Relaxed structures: P42/mnm GeO2(101) on Pbam Ca2SnO4(111)

3 cells of GeO2(101) on 1 of Ca2SnO4(111), with [1-1-1] along [10-1]; the film is strained by −0.3% and −3.6% in the plane and +1.5% along its normal. The learned potential PET-MAD placed the film on the substrate, for up to three pairs of terminations. DFT then relaxed up to 6 Å on each side of the interface, with the rest of the substrate held and the rest of the film rigid, and the same atoms of each slab alone.

The strained slab of P42/mnm GeO2(101) alone (48 Ge and 96 O atoms), relaxed in r2SCAN+rVV10:
144
Lattice="6.612 0 0 1.6152 10.0887 0 0 0 32" pbc="T T F"
O 4.47 0.745 6.69
O 2.139 1.956 6.657
O 7.214 4.11 6.691
O 4.879 5.321 6.656
O 3.342 7.475 6.694
O 7.627 8.681 6.66
Ge 3.729 2.128 7.521
Ge 0.68 2.482 7.494
Ge 6.47 5.493 7.52
Ge 3.42 5.846 7.497
Ge 2.604 8.86 7.522
Ge 6.164 9.207 7.495
O 5.519 2.633 8.141
O 1.646 6 8.14
O 4.392 9.362 8.141
O 0.516 0.541 8.156
O 3.266 3.902 8.155
O 6.004 7.263 8.155
O 3.265 1.692 9.226
O 1.03 3.007 9.208
O 6.007 5.056 9.227
O 3.771 6.37 9.212
O 2.138 8.415 9.224
O 6.515 9.735 9.209
Ge 6.572 -0.001 9.893
Ge 5.964 3.307 9.9
Ge 2.702 3.362 9.892
Ge 2.093 6.668 9.901
Ge 5.443 6.728 9.894
Ge 4.837 10.034 9.9
O 5.97 1.6 10.64
O 2.105 4.962 10.64
O 4.844 8.329 10.641
O 1.595 0.293 10.659
O 4.336 3.659 10.658
O 7.078 7.019 10.661
O 3.737 0.667 11.592
O 2.11 2.74 11.595
O 6.479 4.028 11.591
O 4.849 6.101 11.595
O 2.609 7.394 11.588
O 7.596 9.467 11.598
Ge 2.095 1 12.341
Ge 5.401 1 12.341
Ge 1.531 4.363 12.341
Ge 4.837 4.363 12.341
Ge 4.274 7.726 12.341
Ge 7.58 7.726 12.341
O 0.448 1.298 13.099
O 4.84 2.621 13.089
O 3.19 4.661 13.099
O 0.97 5.984 13.089
O 5.933 8.023 13.099
O 3.713 9.347 13.089
O 4.804 0.388 14.033
O 2.584 1.711 14.023
O 0.934 3.751 14.033
O 5.326 5.074 14.023
O 3.676 7.113 14.033
O 1.456 8.437 14.023
Ge 0.937 2.007 14.783
Ge 4.243 2.007 14.783
Ge 3.679 5.37 14.783
Ge 6.985 5.37 14.783
Ge 3.115 8.732 14.783
Ge 6.422 8.733 14.783
O 0.94 0.265 15.531
O 5.902 2.304 15.54
O 3.682 3.628 15.531
O 2.032 5.667 15.54
O 6.424 6.991 15.531
O 4.775 9.03 15.54
O 3.646 1.394 16.474
O 1.425 2.717 16.465
O 6.388 4.757 16.474
O 4.168 6.08 16.465
O 2.518 8.12 16.474
O 6.91 9.443 16.465
Ge 3.085 3.013 17.224
Ge 6.391 3.013 17.225
Ge 2.521 6.376 17.225
Ge 5.827 6.376 17.224
Ge 1.957 9.739 17.224
Ge 5.263 9.739 17.225
O 6.393 1.271 17.973
O 4.744 3.311 17.982
O 2.524 4.634 17.973
O 7.486 6.673 17.982
O 5.266 7.997 17.973
O 3.617 10.036 17.982
O 4.137 0.361 18.907
O 2.488 2.401 18.916
O 6.879 3.724 18.907
O 5.23 5.763 18.916
O 3.01 7.087 18.907
O 7.972 9.126 18.916
Ge 2.49 0.657 19.666
Ge 5.796 0.657 19.666
Ge 1.927 4.02 19.666
Ge 5.233 4.02 19.666
Ge 1.363 7.383 19.666
Ge 4.669 7.382 19.666
O 0.85 0.992 20.415
O 5.215 2.277 20.409
O 3.592 4.354 20.415
O 1.345 5.639 20.409
O 6.334 7.717 20.415
O 4.087 9.002 20.409
O 2.99 1.365 21.344
O 5.732 4.728 21.344
O 1.862 8.091 21.344
O 5.224 0.054 21.362
O 1.354 3.416 21.362
O 4.096 6.779 21.362
Ge 1.366 1.712 22.106
Ge 4.625 1.651 22.114
Ge 7.368 5.014 22.114
Ge 4.108 5.075 22.106
Ge 3.498 8.377 22.114
Ge 6.85 8.438 22.106
O 6.299 2.008 22.794
O 4.064 3.325 22.777
O 2.43 5.37 22.794
O 6.807 6.687 22.777
O 5.172 8.733 22.794
O 2.937 10.05 22.777
O 4.063 1.114 23.845
O 6.805 4.477 23.845
O 2.936 7.84 23.845
O 1.808 2.378 23.863
O 4.55 5.741 23.863
O 7.293 9.103 23.863
Ge 6.652 2.521 24.514
Ge 3.608 2.881 24.487
Ge 2.782 5.883 24.514
Ge 6.351 6.243 24.487
Ge 5.524 9.246 24.514
Ge 2.481 9.606 24.487
O 6.737 0.894 25.33
O 2.868 4.257 25.33
O 5.61 7.62 25.33
O 5.198 3.045 25.359
O 1.328 6.408 25.359
O 4.071 9.771 25.359
